Relaxed structures from a DFT study of the reaction MoF6 → MoF5* + F* (dissociative adsorption) on bare Ru(0001)

They can include metastable forms and reference structures, such as a clean host or a free molecule. Learned potentials proposed many of the starting structures, and made any amorphous part.

A slab (F6MoRu64), relaxed in r2SCAN+rVV10 with the first 32 atoms held:
71
Lattice="10.788 0 0 -5.394 9.3427 0 0 0 22.5" pbc="T T F"
Ru 0 1.557 6
Ru 2.697 1.557 6
Ru 5.394 1.557 6
Ru 8.091 1.557 6
Ru -1.348 3.893 6
Ru 1.349 3.893 6
Ru 4.046 3.893 6
Ru 6.743 3.893 6
Ru -2.697 6.229 6
Ru 0 6.229 6
Ru 2.697 6.229 6
Ru 5.394 6.229 6
Ru -4.045 8.564 6
Ru -1.348 8.564 6
Ru 1.349 8.564 6
Ru 4.046 8.564 6
Ru 1.349 0.779 8.126
Ru 4.045 0.779 8.126
Ru 6.743 0.779 8.126
Ru 9.44 0.779 8.126
Ru 0 3.114 8.126
Ru 2.697 3.114 8.126
Ru 5.394 3.114 8.126
Ru 8.091 3.114 8.126
Ru -1.348 5.45 8.126
Ru 1.349 5.45 8.126
Ru 4.046 5.45 8.126
Ru 6.743 5.45 8.126
Ru -2.697 7.786 8.126
Ru 0 7.786 8.126
Ru 2.697 7.786 8.126
Ru 5.394 7.786 8.126
Ru 8.087 1.556 10.247
Ru -1.352 3.894 10.242
Ru 1.356 3.872 10.232
Ru 6.735 3.894 10.247
Ru -0.015 6.25 10.232
Ru -0.009 1.556 10.261
Ru 2.702 1.557 10.271
Ru 5.39 1.557 10.263
Ru 4.036 3.899 10.281
Ru -2.706 6.226 10.261
Ru 2.686 6.226 10.262
Ru 5.382 6.233 10.252
Ru -4.04 8.57 10.268
Ru -1.349 8.573 10.27
Ru 1.347 8.556 10.281
Ru 4.041 8.555 10.253
Ru 1.34 0.778 12.299
Ru 4.047 0.782 12.307
Ru 6.742 0.814 12.299
Ru 9.442 0.781 12.288
Ru -0.014 3.071 12.28
Ru 5.421 3.1 12.299
Ru 8.082 3.113 12.293
Ru 1.198 5.368 12.285
Ru -1.396 5.464 12.279
Ru 6.742 5.458 12.289
Ru -2.705 7.784 12.298
Ru 5.457 7.825 12.294
Ru 2.711 3.123 12.36
Ru 4.105 5.441 12.357
Ru 0.012 7.8 12.36
Ru 2.716 7.847 12.359
F 0.584 5.008 14.279
F 2.713 3.966 14.382
Mo 2.343 6.025 14.372
F 0.739 7.374 14.379
F 4.3 5.752 14.475
F 3.08 7.859 14.475
F 2.111 5.9 16.23

A slab (F6MoRu64), relaxed in r2SCAN+rVV10 with the first 32 atoms held:
71
Lattice="10.788 0 0 -5.394 9.3427 0 0 0 22.5" pbc="T T F"
Ru 0 1.557 6
Ru 2.697 1.557 6
Ru 5.394 1.557 6
Ru 8.091 1.557 6
Ru -1.348 3.893 6
Ru 1.349 3.893 6
Ru 4.046 3.893 6
Ru 6.743 3.893 6
Ru -2.697 6.229 6
Ru 0 6.229 6
Ru 2.697 6.229 6
Ru 5.394 6.229 6
Ru -4.045 8.564 6
Ru -1.348 8.564 6
Ru 1.349 8.564 6
Ru 4.046 8.564 6
Ru 1.349 0.779 8.126
Ru 4.045 0.779 8.126
Ru 6.743 0.779 8.126
Ru 9.44 0.779 8.126
Ru 0 3.114 8.126
Ru 2.697 3.114 8.126
Ru 5.394 3.114 8.126
Ru 8.091 3.114 8.126
Ru -1.348 5.45 8.126
Ru 1.349 5.45 8.126
Ru 4.046 5.45 8.126
Ru 6.743 5.45 8.126
Ru -2.697 7.786 8.126
Ru 0 7.786 8.126
Ru 2.697 7.786 8.126
Ru 5.394 7.786 8.126
Ru -0.003 1.558 10.263
Ru 2.696 1.558 10.262
Ru 5.388 1.557 10.252
Ru 8.093 1.557 10.252
Ru -1.354 3.896 10.256
Ru 1.346 3.895 10.262
Ru 4.047 3.896 10.256
Ru 6.74 3.89 10.259
Ru -2.695 6.232 10.259
Ru 0.001 6.227 10.252
Ru 2.692 6.228 10.252
Ru 5.388 6.232 10.259
Ru -4.048 8.562 10.256
Ru -1.351 8.569 10.252
Ru 1.347 8.565 10.252
Ru 4.044 8.569 10.252
Ru 1.345 0.754 12.321
Ru 4.071 0.763 12.292
Ru 6.74 0.78 12.304
Ru 9.407 0.765 12.292
Ru -0.026 3.13 12.321
Ru 2.716 3.13 12.321
Ru 5.413 3.116 12.295
Ru 8.066 3.115 12.296
Ru -1.362 5.472 12.296
Ru 1.345 5.485 12.292
Ru 4.054 5.471 12.296
Ru 6.738 5.453 12.3
Ru -2.689 7.768 12.295
Ru -0.003 7.788 12.304
Ru 2.694 7.788 12.304
Ru 5.381 7.768 12.296
F 1.348 0.838 14.491
F 0.045 3.089 14.492
F 2.646 3.084 14.491
Mo 1.345 2.338 15.744
F -0.014 1.551 16.698
F 2.7 1.554 16.708
F 1.35 3.908 16.699

A slab (F6MoRu64, net moment 1.2 μB), relaxed in r2SCAN+rVV10 with the first 32 atoms held:
71
Lattice="10.788 0 0 -5.394 9.3427 0 0 0 22.5" pbc="T T F"
Ru 0 1.557 6
Ru 2.697 1.557 6
Ru 5.394 1.557 6
Ru 8.091 1.557 6
Ru -1.348 3.893 6
Ru 1.349 3.893 6
Ru 4.046 3.893 6
Ru 6.743 3.893 6
Ru -2.697 6.229 6
Ru 0 6.229 6
Ru 2.697 6.229 6
Ru 5.394 6.229 6
Ru -4.045 8.564 6
Ru -1.348 8.564 6
Ru 1.349 8.564 6
Ru 4.046 8.564 6
Ru 1.349 0.779 8.126
Ru 4.045 0.779 8.126
Ru 6.743 0.779 8.126
Ru 9.44 0.779 8.126
Ru 0 3.114 8.126
Ru 2.697 3.114 8.126
Ru 5.394 3.114 8.126
Ru 8.091 3.114 8.126
Ru -1.348 5.45 8.126
Ru 1.349 5.45 8.126
Ru 4.046 5.45 8.126
Ru 6.743 5.45 8.126
Ru -2.697 7.786 8.126
Ru 0 7.786 8.126
Ru 2.697 7.786 8.126
Ru 5.394 7.786 8.126
Ru -0.003 1.559 10.262
Ru 2.696 1.558 10.262
Ru 5.389 1.556 10.254
Ru 8.092 1.557 10.253
Ru -1.355 3.896 10.256
Ru 1.346 3.895 10.259
Ru 4.047 3.896 10.257
Ru 6.74 3.89 10.26
Ru -2.695 6.232 10.261
Ru 0.001 6.228 10.253
Ru 2.692 6.228 10.253
Ru 5.387 6.232 10.26
Ru -4.048 8.561 10.255
Ru -1.35 8.569 10.252
Ru 1.346 8.565 10.253
Ru 4.043 8.568 10.252
Ru 1.346 0.753 12.314
Ru 4.074 0.764 12.292
Ru 6.74 0.778 12.305
Ru 9.406 0.764 12.292
Ru -0.024 3.129 12.315
Ru 2.714 3.128 12.317
Ru 5.413 3.117 12.296
Ru 8.064 3.116 12.296
Ru -1.365 5.47 12.295
Ru 1.346 5.486 12.291
Ru 4.055 5.469 12.296
Ru 6.739 5.452 12.299
Ru -2.69 7.766 12.294
Ru -0.002 7.788 12.305
Ru 2.693 7.789 12.305
Ru 5.38 7.766 12.295
F 1.361 0.752 14.438
F 2.605 3.122 14.463
F 0.071 3.153 14.45
Mo 1.331 2.293 15.731
F -0.157 1.553 16.492
F 2.786 1.575 16.582
F 1.319 3.78 16.851

A slab (F6MoRu64), relaxed in r2SCAN+rVV10 with the first 32 atoms held:
71
Lattice="10.788 0 0 -5.394 9.3427 0 0 0 22.5" pbc="T T F"
Ru 0 1.557 6
Ru 2.697 1.557 6
Ru 5.394 1.557 6
Ru 8.091 1.557 6
Ru -1.348 3.893 6
Ru 1.349 3.893 6
Ru 4.046 3.893 6
Ru 6.743 3.893 6
Ru -2.697 6.229 6
Ru 0 6.229 6
Ru 2.697 6.229 6
Ru 5.394 6.229 6
Ru -4.045 8.564 6
Ru -1.348 8.564 6
Ru 1.349 8.564 6
Ru 4.046 8.564 6
Ru 1.349 0.779 8.126
Ru 4.045 0.779 8.126
Ru 6.743 0.779 8.126
Ru 9.44 0.779 8.126
Ru 0 3.114 8.126
Ru 2.697 3.114 8.126
Ru 5.394 3.114 8.126
Ru 8.091 3.114 8.126
Ru -1.348 5.45 8.126
Ru 1.349 5.45 8.126
Ru 4.046 5.45 8.126
Ru 6.743 5.45 8.126
Ru -2.697 7.786 8.126
Ru 0 7.786 8.126
Ru 2.697 7.786 8.126
Ru 5.394 7.786 8.126
Ru 1.337 3.879 10.226
Ru 4.038 3.897 10.226
Ru -0.009 6.233 10.235
Ru 2.703 6.246 10.226
Ru -0.012 1.556 10.269
Ru 2.689 1.56 10.258
Ru 5.402 1.557 10.258
Ru 8.09 1.558 10.258
Ru -1.344 3.892 10.275
Ru 6.747 3.886 10.258
Ru -2.707 6.234 10.252
Ru 5.387 6.234 10.258
Ru -4.049 8.566 10.267
Ru -1.359 8.57 10.252
Ru 1.351 8.561 10.275
Ru 4.04 8.575 10.269
Ru 1.343 0.758 12.297
Ru 4.031 0.759 12.281
Ru 6.746 0.804 12.301
Ru 9.427 0.785 12.308
Ru 2.728 3.126 12.293
Ru 5.391 3.116 12.318
Ru 8.071 3.098 12.301
Ru -1.416 5.449 12.319
Ru 1.378 5.433 12.34
Ru 4.051 5.417 12.293
Ru 6.752 5.472 12.281
Ru -2.744 7.813 12.295
Ru -0.033 7.844 12.319
Ru 5.409 7.8 12.297
Ru 0.005 3.115 12.355
Ru 2.699 7.781 12.355
F 4.079 3.873 13.929
F 0.391 3.695 14.411
F 2.39 7.157 14.409
F -1.158 5.521 14.468
Mo 0.815 5.758 14.479
F 0.033 7.584 14.469
F 2.016 5.065 15.684

A slab (F6MoRu64), relaxed in r2SCAN+rVV10 with the first 32 atoms held:
71
Lattice="10.788 0 0 -5.394 9.3427 0 0 0 22.5" pbc="T T F"
Ru 0 1.557 6
Ru 2.697 1.557 6
Ru 5.394 1.557 6
Ru 8.091 1.557 6
Ru -1.348 3.893 6
Ru 1.348 3.893 6
Ru 4.045 3.893 6
Ru 6.743 3.893 6
Ru -2.697 6.228 6
Ru 0 6.228 6
Ru 2.697 6.228 6
Ru 5.394 6.228 6
Ru -4.045 8.564 6
Ru -1.348 8.564 6
Ru 1.348 8.564 6
Ru 4.045 8.564 6
Ru 1.348 0.779 8.126
Ru 4.045 0.779 8.126
Ru 6.743 0.779 8.126
Ru 9.44 0.779 8.126
Ru 0 3.114 8.126
Ru 2.697 3.114 8.126
Ru 5.394 3.114 8.126
Ru 8.091 3.114 8.126
Ru -1.348 5.45 8.126
Ru 1.348 5.45 8.126
Ru 4.045 5.45 8.126
Ru 6.743 5.45 8.126
Ru -2.697 7.786 8.126
Ru 0 7.786 8.126
Ru 2.697 7.786 8.126
Ru 5.394 7.786 8.126
Ru 2.695 1.559 10.248
Ru 5.392 1.559 10.248
Ru -1.35 8.565 10.248
Ru -0.002 1.559 10.255
Ru 8.089 1.558 10.255
Ru -1.351 3.895 10.274
Ru 1.346 3.893 10.256
Ru 4.043 3.891 10.26
Ru 6.74 3.894 10.256
Ru -2.699 6.23 10.255
Ru -0.002 6.231 10.254
Ru 2.693 6.229 10.257
Ru 5.394 6.228 10.257
Ru -4.045 8.567 10.26
Ru 1.343 8.568 10.26
Ru 4.043 8.568 10.257
Ru 9.436 0.742 12.292
Ru 1.357 0.761 12.296
Ru 4.042 0.78 12.307
Ru 6.729 0.762 12.296
Ru 0.018 3.105 12.323
Ru 2.716 3.116 12.297
Ru 5.369 3.117 12.297
Ru 8.066 3.104 12.322
Ru -1.351 5.477 12.321
Ru 1.378 5.47 12.292
Ru 4.042 5.45 12.302
Ru 6.707 5.471 12.292
Ru -2.712 7.807 12.296
Ru 0.009 7.806 12.296
Ru 2.692 7.789 12.302
Ru 5.392 7.788 12.302
F -0.061 3.142 14.492
F 8.152 3.142 14.491
F -1.351 5.408 14.487
Mo -1.349 3.909 15.746
F 0.032 4.687 16.672
F 8.059 4.682 16.677
F -1.348 2.366 16.751

A slab (F6MoRu64, net moment 1.2 μB), relaxed in r2SCAN+rVV10 with the first 32 atoms held:
71
Lattice="10.788 0 0 -5.394 9.3427 0 0 0 22.5" pbc="T T F"
Ru 0 1.557 6
Ru 2.697 1.557 6
Ru 5.394 1.557 6
Ru 8.091 1.557 6
Ru -1.348 3.893 6
Ru 1.348 3.893 6
Ru 4.045 3.893 6
Ru 6.743 3.893 6
Ru -2.697 6.228 6
Ru 0 6.228 6
Ru 2.697 6.228 6
Ru 5.394 6.228 6
Ru -4.045 8.564 6
Ru -1.348 8.564 6
Ru 1.348 8.564 6
Ru 4.045 8.564 6
Ru 1.348 0.779 8.126
Ru 4.045 0.779 8.126
Ru 6.743 0.779 8.126
Ru 9.44 0.779 8.126
Ru 0 3.114 8.126
Ru 2.697 3.114 8.126
Ru 5.394 3.114 8.126
Ru 8.091 3.114 8.126
Ru -1.348 5.45 8.126
Ru 1.348 5.45 8.126
Ru 4.045 5.45 8.126
Ru 6.743 5.45 8.126
Ru -2.697 7.786 8.126
Ru 0 7.786 8.126
Ru 2.697 7.786 8.126
Ru 5.394 7.786 8.126
Ru 2.695 1.558 10.249
Ru 5.392 1.558 10.249
Ru -1.35 8.565 10.248
Ru 0 1.559 10.255
Ru 8.087 1.558 10.254
Ru -1.351 3.895 10.27
Ru 1.347 3.893 10.256
Ru 4.043 3.891 10.261
Ru 6.739 3.894 10.256
Ru -2.7 6.23 10.254
Ru -0.002 6.231 10.254
Ru 2.693 6.23 10.258
Ru 5.394 6.229 10.258
Ru -4.045 8.568 10.262
Ru 1.343 8.568 10.261
Ru 4.043 8.567 10.258
Ru 9.436 0.74 12.29
Ru 1.356 0.76 12.297
Ru 4.043 0.78 12.307
Ru 6.729 0.761 12.298
Ru 0.015 3.104 12.316
Ru 2.717 3.117 12.297
Ru 5.368 3.117 12.297
Ru 8.068 3.104 12.316
Ru 4.041 5.45 12.303
Ru -1.352 5.477 12.316
Ru 1.38 5.471 12.292
Ru 6.705 5.471 12.292
Ru -2.714 7.807 12.296
Ru 0.011 7.806 12.296
Ru 2.691 7.788 12.302
Ru 5.393 7.788 12.302
F -1.372 5.481 14.442
F -0.077 3.087 14.453
F 8.169 3.111 14.459
Mo -1.345 3.937 15.73
F 0.136 4.672 16.513
F 7.985 4.653 16.577
F -1.348 2.435 16.828

A slab (F6MoRu64), relaxed in r2SCAN+rVV10 with the first 32 atoms held:
71
Lattice="10.788 0 0 -5.394 9.3427 0 0 0 22.5" pbc="T T F"
Ru 0 1.557 6
Ru 2.697 1.557 6
Ru 5.394 1.557 6
Ru 8.091 1.557 6
Ru -1.348 3.893 6
Ru 1.349 3.893 6
Ru 4.046 3.893 6
Ru 6.743 3.893 6
Ru -2.697 6.229 6
Ru 0 6.229 6
Ru 2.697 6.229 6
Ru 5.394 6.229 6
Ru -4.045 8.564 6
Ru -1.348 8.564 6
Ru 1.349 8.564 6
Ru 4.046 8.564 6
Ru 1.349 0.779 8.126
Ru 4.045 0.779 8.126
Ru 6.743 0.779 8.126
Ru 9.44 0.779 8.126
Ru 0 3.114 8.126
Ru 2.697 3.114 8.126
Ru 5.394 3.114 8.126
Ru 8.091 3.114 8.126
Ru -1.348 5.45 8.126
Ru 1.349 5.45 8.126
Ru 4.046 5.45 8.126
Ru 6.743 5.45 8.126
Ru -2.697 7.786 8.126
Ru 0 7.786 8.126
Ru 2.697 7.786 8.126
Ru 5.394 7.786 8.126
Ru 2.698 1.566 10.248
Ru 1.339 3.884 10.215
Ru -0.008 6.231 10.235
Ru 2.699 6.242 10.214
Ru -1.356 8.569 10.241
Ru -0.013 1.561 10.29
Ru 5.396 1.557 10.267
Ru 8.088 1.555 10.265
Ru -1.343 3.893 10.274
Ru 4.033 3.898 10.259
Ru 6.741 3.896 10.257
Ru -2.709 6.229 10.27
Ru 5.393 6.227 10.259
Ru -4.057 8.561 10.257
Ru 1.353 8.563 10.271
Ru 4.04 8.575 10.271
Ru 1.361 0.761 12.297
Ru 4.022 0.779 12.294
Ru 6.75 0.811 12.303
Ru 9.414 0.786 12.309
Ru 2.715 3.139 12.288
Ru 5.404 3.121 12.303
Ru 8.064 3.1 12.303
Ru -1.406 5.442 12.319
Ru 1.396 5.425 12.35
Ru 4.057 5.439 12.292
Ru 6.721 5.442 12.295
Ru -2.736 7.823 12.294
Ru -0.016 7.828 12.304
Ru 5.375 7.771 12.293
Ru 0.005 3.127 12.353
Ru 2.707 7.773 12.356
F -2.678 9.31 13.936
F 0.418 3.683 14.413
F 2.393 7.16 14.427
F 0.037 7.581 14.436
F -1.132 5.51 14.468
Mo 0.84 5.753 14.483
F 2.048 5.053 15.684

A slab (F6MoRu64), relaxed in r2SCAN+rVV10 with the first 32 atoms held:
71
Lattice="10.788 0 0 -5.394 9.3427 0 0 0 22.5" pbc="T T F"
Ru 0 1.557 6
Ru 2.697 1.557 6
Ru 5.394 1.557 6
Ru 8.091 1.557 6
Ru -1.348 3.893 6
Ru 1.349 3.893 6
Ru 4.046 3.893 6
Ru 6.743 3.893 6
Ru -2.697 6.229 6
Ru 0 6.229 6
Ru 2.697 6.229 6
Ru 5.394 6.229 6
Ru -4.045 8.564 6
Ru -1.348 8.564 6
Ru 1.349 8.564 6
Ru 4.046 8.564 6
Ru 1.349 0.779 8.126
Ru 4.045 0.779 8.126
Ru 6.743 0.779 8.126
Ru 9.44 0.779 8.126
Ru 0 3.114 8.126
Ru 2.697 3.114 8.126
Ru 5.394 3.114 8.126
Ru 8.091 3.114 8.126
Ru -1.348 5.45 8.126
Ru 1.349 5.45 8.126
Ru 4.046 5.45 8.126
Ru 6.743 5.45 8.126
Ru -2.697 7.786 8.126
Ru 0 7.786 8.126
Ru 2.697 7.786 8.126
Ru 5.394 7.786 8.126
Ru -0.01 1.552 10.25
Ru 1.347 3.893 10.195
Ru -0.013 6.231 10.235
Ru 2.706 6.231 10.235
Ru 2.703 1.551 10.251
Ru 5.391 1.562 10.253
Ru 8.089 1.562 10.253
Ru -1.352 3.908 10.28
Ru 4.045 3.908 10.279
Ru 6.741 3.894 10.257
Ru -2.699 6.223 10.274
Ru 5.391 6.222 10.274
Ru -4.048 8.559 10.278
Ru -1.361 8.572 10.252
Ru 1.346 8.566 10.264
Ru 4.053 8.571 10.253
Ru 1.346 0.787 12.309
Ru 4.064 0.779 12.283
Ru 6.739 0.823 12.293
Ru 9.415 0.78 12.283
Ru 0.018 3.083 12.285
Ru 2.672 3.081 12.287
Ru 5.412 3.103 12.303
Ru 8.067 3.103 12.304
Ru 6.739 5.452 12.306
Ru -2.721 7.788 12.3
Ru -0.034 7.839 12.313
Ru 2.725 7.84 12.313
Ru 5.412 7.787 12.301
Ru -1.349 5.438 12.363
Ru 1.346 5.429 12.353
Ru 4.039 5.439 12.362
F 1.356 2.306 13.927
F -0.647 5.37 14.414
F 3.339 5.372 14.415
Mo 1.346 6.04 14.495
F 0.151 7.624 14.464
F 2.54 7.625 14.466
F 1.347 4.662 15.71

A slab (F6MoRu64), relaxed in r2SCAN+rVV10 with the first 32 atoms held:
71
Lattice="10.788 0 0 -5.394 9.3427 0 0 0 22.5" pbc="T T F"
Ru 0 1.557 6
Ru 2.697 1.557 6
Ru 5.394 1.557 6
Ru 8.091 1.557 6
Ru -1.348 3.893 6
Ru 1.348 3.893 6
Ru 4.045 3.893 6
Ru 6.743 3.893 6
Ru -2.697 6.228 6
Ru 0 6.228 6
Ru 2.697 6.228 6
Ru 5.394 6.228 6
Ru -4.045 8.564 6
Ru -1.348 8.564 6
Ru 1.348 8.564 6
Ru 4.045 8.564 6
Ru 1.348 0.779 8.126
Ru 4.045 0.779 8.126
Ru 6.743 0.779 8.126
Ru 9.44 0.779 8.126
Ru 0 3.114 8.126
Ru 2.697 3.114 8.126
Ru 5.394 3.114 8.126
Ru 8.091 3.114 8.126
Ru -1.348 5.45 8.126
Ru 1.348 5.45 8.126
Ru 4.045 5.45 8.126
Ru 6.743 5.45 8.126
Ru -2.697 7.786 8.126
Ru 0 7.786 8.126
Ru 2.697 7.786 8.126
Ru 5.394 7.786 8.126
Ru 1.348 3.884 10.234
Ru -0.009 6.237 10.234
Ru 2.7 6.233 10.201
Ru -0.007 1.551 10.271
Ru 2.703 1.569 10.262
Ru 5.391 1.558 10.266
Ru 8.086 1.556 10.258
Ru -1.353 3.894 10.266
Ru 4.032 3.888 10.257
Ru 6.736 3.895 10.257
Ru -2.709 6.231 10.269
Ru 5.397 6.228 10.263
Ru -4.053 8.562 10.254
Ru -1.339 8.567 10.263
Ru 1.336 8.559 10.257
Ru 4.044 8.572 10.263
Ru 1.362 0.749 12.297
Ru 4.03 0.774 12.308
Ru 6.753 0.793 12.301
Ru 9.416 0.77 12.292
Ru -0.041 3.075 12.313
Ru 5.409 3.122 12.301
Ru 8.049 3.094 12.293
Ru -1.405 5.442 12.312
Ru 6.719 5.44 12.292
Ru 4.063 5.475 12.287
Ru -2.72 7.819 12.298
Ru 2.724 7.793 12.288
Ru 5.367 7.773 12.3
Ru 2.709 3.157 12.352
Ru 1.377 5.47 12.356
Ru 0.041 7.782 12.352
F -2.7 9.335 13.935
F 2.424 3.761 14.405
F 0.418 7.231 14.405
F 0.071 3.338 14.465
Mo 0.848 5.165 14.493
F -1.123 5.406 14.461
F 2.067 5.869 15.681
